Relaxed structures from a DFT study of an adatom of Ni on free-standing monolayer InSe

They can include metastable forms and reference structures, such as a clean host or a free molecule. Learned potentials proposed many of the starting structures, and made any amorphous part.

A slab (In72NiSe72, charge -2), relaxed in r2SCAN+rVV10:
145
Lattice="24.0428 0 0 -12.0214 20.8217 0 0 0 21" pbc="T T F"
Se 7.903 16.164 7.284
Se 12.071 16.193 7.421
Se -0.051 2.323 7.524
Se 7.984 2.308 7.505
Se 12.004 2.313 7.5
Se 16.027 2.321 7.519
Se 5.988 5.771 7.505
Se 9.998 5.78 7.484
Se 14.014 5.782 7.489
Se 18.039 5.758 7.522
Se -3.994 9.222 7.518
Se -0.002 9.218 7.531
Se 3.995 9.238 7.506
Se 16.041 9.238 7.48
Se 7.999 9.252 7.477
Se 12.013 9.254 7.463
Se -5.99 12.706 7.493
Se -1.993 12.705 7.513
Se 1.999 12.711 7.498
Se 5.998 12.712 7.475
Se 10.02 12.742 7.466
Se 14.046 12.708 7.468
Se -8.007 16.186 7.518
Se -3.996 16.184 7.506
Se 0.006 16.195 7.51
Se 3.994 16.213 7.498
Se -10.011 19.622 7.487
Se -6.019 19.656 7.521
Se -2.01 19.662 7.508
Se 2.008 19.673 7.507
Se 3.96 2.298 7.562
Se -2.01 5.716 7.627
Se 1.983 5.741 7.59
Se 9.984 19.593 7.617
Se 6.071 19.72 7.642
Se 20.056 2.252 7.708
In 12.006 6.949 8.748
In 10.008 10.436 8.732
In 14.027 10.406 8.739
In 12.038 13.925 8.722
In 8.005 13.962 8.699
In 16.027 0.011 8.816
In 5.976 3.459 8.795
In 9.993 3.468 8.766
In 14.017 3.469 8.774
In 18.023 3.456 8.846
In 3.995 6.932 8.802
In 7.994 6.944 8.76
In 16.03 6.928 8.765
In 20.024 6.916 8.83
In -6.002 10.393 8.769
In -1.999 10.39 8.795
In 1.999 10.401 8.786
In 6.001 10.42 8.764
In -8.006 13.868 8.761
In -4 13.87 8.778
In 0.009 13.877 8.779
In 4.012 13.892 8.753
In 9.936 17.149 8.839
In -6.012 17.335 8.787
In -1.999 17.346 8.783
In 6.062 17.325 8.756
In 13.988 17.336 8.809
In 2.014 17.36 8.788
In -8.061 20.778 8.803
In -4.023 20.814 8.785
In 0 20.819 8.777
In 12.024 20.798 8.831
In 1.926 3.404 8.863
In -0.014 6.918 8.858
In 22.068 3.41 8.979
In 8.113 20.753 9.045
In 9.983 3.475 11.549
In 7.992 6.955 11.545
In 11.994 6.96 11.531
In 16.004 6.964 11.548
In 10.005 10.446 11.513
In 14.022 10.414 11.521
In 6.032 10.474 11.546
In -7.994 13.85 11.546
In 4.041 13.914 11.537
In 12.043 13.908 11.508
In 8.086 14.065 11.491
In 11.824 20.143 11.534
In 12.004 -0.001 11.562
In 15.995 0.023 11.59
In 5.97 3.461 11.577
In 13.986 3.482 11.558
In 17.958 3.527 11.623
In -0.019 6.911 11.64
In 20.025 6.926 11.61
In 4.007 6.964 11.58
In -6.001 10.397 11.554
In -1.991 10.399 11.581
In 2.011 10.417 11.573
In -3.989 13.872 11.564
In 0.026 13.884 11.563
In -9.987 17.294 11.613
In -5.988 17.336 11.57
In -1.979 17.348 11.567
In 2.046 17.369 11.573
In 6.121 17.4 11.551
In 10.349 17.681 11.627
In -8.075 20.78 11.588
In -4.029 20.814 11.568
In 1.894 3.394 11.66
In 22.084 3.296 11.779
In 20.159 0.058 11.866
Se 7.997 2.313 12.837
Se 11.979 2.322 12.827
Se 6.014 5.788 12.841
Se 10 5.796 12.814
Se 13.987 5.809 12.815
Se 4.04 9.298 12.836
Se 8.02 9.273 12.809
Se 12.003 9.274 12.794
Se 16.013 9.271 12.82
Se -5.986 12.702 12.831
Se -1.979 12.726 12.837
Se 2.039 12.742 12.827
Se 14.036 12.7 12.8
Se 6.086 12.808 12.773
Se 10.016 12.757 12.758
Se -3.97 16.181 12.842
Se 0.032 16.197 12.836
Se 4.07 16.219 12.806
Se 8.191 16.349 12.78
Se -6.011 19.649 12.84
Se -2.017 19.662 12.839
Se 4 2.286 12.853
Se 15.945 2.34 12.875
Se -2.04 5.78 12.877
Se 2.038 5.797 12.854
Se 17.969 5.854 12.881
Se -4.007 9.267 12.853
Se 0.015 9.267 12.866
Se -7.939 16.13 12.851
Se 12.117 16.089 12.921
Se -9.976 19.581 12.911
Se 1.961 19.673 12.859
Se 5.929 19.681 12.851
Ni 22.669 0.895 13.029
Se 19.871 2.446 13.011
Se 0.066 2.587 13.333
Se 9.636 19.846 13.716

A slab (In72NiSe72, charge -2), relaxed in rev-vdW-DF2:
145
Lattice="24.2958 0 0 -12.1479 21.0408 0 0 0 21" pbc="T T F"
Se -0.013 2.319 7.735
Se 4.054 2.325 7.745
Se 8.101 2.33 7.747
Se 12.152 2.331 7.746
Se 16.198 2.326 7.745
Se 20.263 2.321 7.722
Se 2.024 5.843 7.746
Se 6.076 5.837 7.743
Se 10.127 5.836 7.745
Se 14.177 5.836 7.743
Se 18.228 5.842 7.746
Se -2.022 5.862 7.711
Se -4.048 9.349 7.746
Se 0.003 9.349 7.745
Se 4.051 9.344 7.745
Se 8.101 9.345 7.745
Se 12.152 9.344 7.746
Se 16.201 9.343 7.746
Se -6.072 12.852 7.749
Se -2.023 12.854 7.746
Se 2.026 12.852 7.746
Se 6.076 12.852 7.745
Se 10.126 12.851 7.744
Se 14.175 12.851 7.747
Se -8.095 16.355 7.748
Se -4.047 16.358 7.748
Se 0 16.358 7.747
Se 4.049 16.355 7.746
Se 8.094 16.358 7.748
Se 12.156 16.357 7.75
Se -10.104 19.854 7.711
Se -6.069 19.864 7.749
Se -2.023 19.865 7.747
Se 2.023 19.864 7.746
Se 6.055 19.852 7.711
Se 10.124 19.882 7.723
In -2.027 3.531 9.01
In 2.013 3.492 9.005
In 6.077 3.501 9.036
In 10.127 3.499 9.037
In 14.176 3.501 9.038
In 18.243 3.489 9.004
In -4.039 7.01 9.034
In -0.006 7.011 9.034
In 4.054 7.007 9.037
In 8.101 7.006 9.033
In 12.152 7.005 9.034
In 16.199 7.005 9.037
In -2.022 10.516 9.035
In 2.027 10.514 9.036
In 6.076 10.514 9.035
In 10.126 10.513 9.034
In 14.177 10.512 9.036
In 18.223 10.514 9.037
In -4.047 14.021 9.038
In 0.002 14.021 9.037
In 4.051 14.019 9.036
In 8.102 14.017 9.038
In 12.15 14.016 9.038
In 16.199 14.019 9.039
In -10.115 17.534 9.034
In -6.071 17.526 9.038
In -2.023 17.528 9.038
In 2.025 17.526 9.035
In 6.068 17.533 9.036
In 10.125 17.546 9.004
In -12.126 21.016 9.016
In -8.101 21.026 9.032
In -4.046 21.034 9.039
In 0.001 21.034 9.037
In 4.053 21.026 9.033
In 8.075 21.02 9.007
In -2.024 3.527 11.822
In 1.994 3.482 11.817
In 6.073 3.5 11.848
In 10.127 3.498 11.849
In 14.183 3.499 11.849
In 18.268 3.476 11.817
In -4.042 7 11.849
In -0.002 7 11.849
In 4.049 7.003 11.849
In 8.102 7.006 11.845
In 12.152 7.005 11.846
In 16.204 7 11.849
In -2.023 10.513 11.847
In 2.028 10.513 11.847
In 6.075 10.514 11.847
In 10.126 10.514 11.846
In 14.176 10.512 11.849
In 18.224 10.512 11.849
In 0.003 14.021 11.849
In 4.052 14.021 11.847
In 8.105 14.025 11.85
In -6.073 17.527 11.849
In -2.023 17.528 11.85
In 2.028 17.528 11.847
In 6.08 17.535 11.85
In 14.171 17.532 11.848
In 10.127 17.57 11.816
In -12.124 21.017 11.83
In -8.106 21.035 11.846
In -4.049 21.035 11.85
In 0.003 21.035 11.848
In 4.062 21.033 11.848
In 8.08 21.021 11.82
In -4.048 14.02 11.85
In 12.147 14.022 11.85
In 16.198 14.02 11.851
Ni 22.276 1.164 12.888
Se 4.035 2.337 13.121
Se 8.099 2.331 13.139
Se 12.154 2.331 13.137
Se 16.222 2.337 13.12
Se -2.022 5.832 13.148
Se 2.024 5.821 13.122
Se 6.077 5.838 13.135
Se 10.126 5.838 13.135
Se 14.175 5.837 13.137
Se 18.23 5.817 13.12
Se -4.047 9.342 13.136
Se 0.002 9.342 13.134
Se 4.051 9.343 13.137
Se 8.101 9.344 13.134
Se 12.15 9.343 13.135
Se 16.201 9.341 13.137
Se 10.125 12.85 13.139
Se -6.072 12.85 13.139
Se -2.022 12.851 13.138
Se 2.027 12.851 13.138
Se 6.077 12.854 13.136
Se 14.173 12.852 13.139
Se -8.101 16.36 13.137
Se -4.048 16.359 13.139
Se 0.003 16.359 13.137
Se 4.055 16.36 13.135
Se 8.117 16.372 13.12
Se 12.136 16.37 13.121
Se -10.129 19.868 13.146
Se -6.078 19.867 13.135
Se -2.023 19.866 13.138
Se 2.031 19.867 13.134
Se 6.084 19.868 13.147
Se 20.22 2.344 13.289
Se 0.033 2.356 13.283
Se 10.115 19.829 13.288
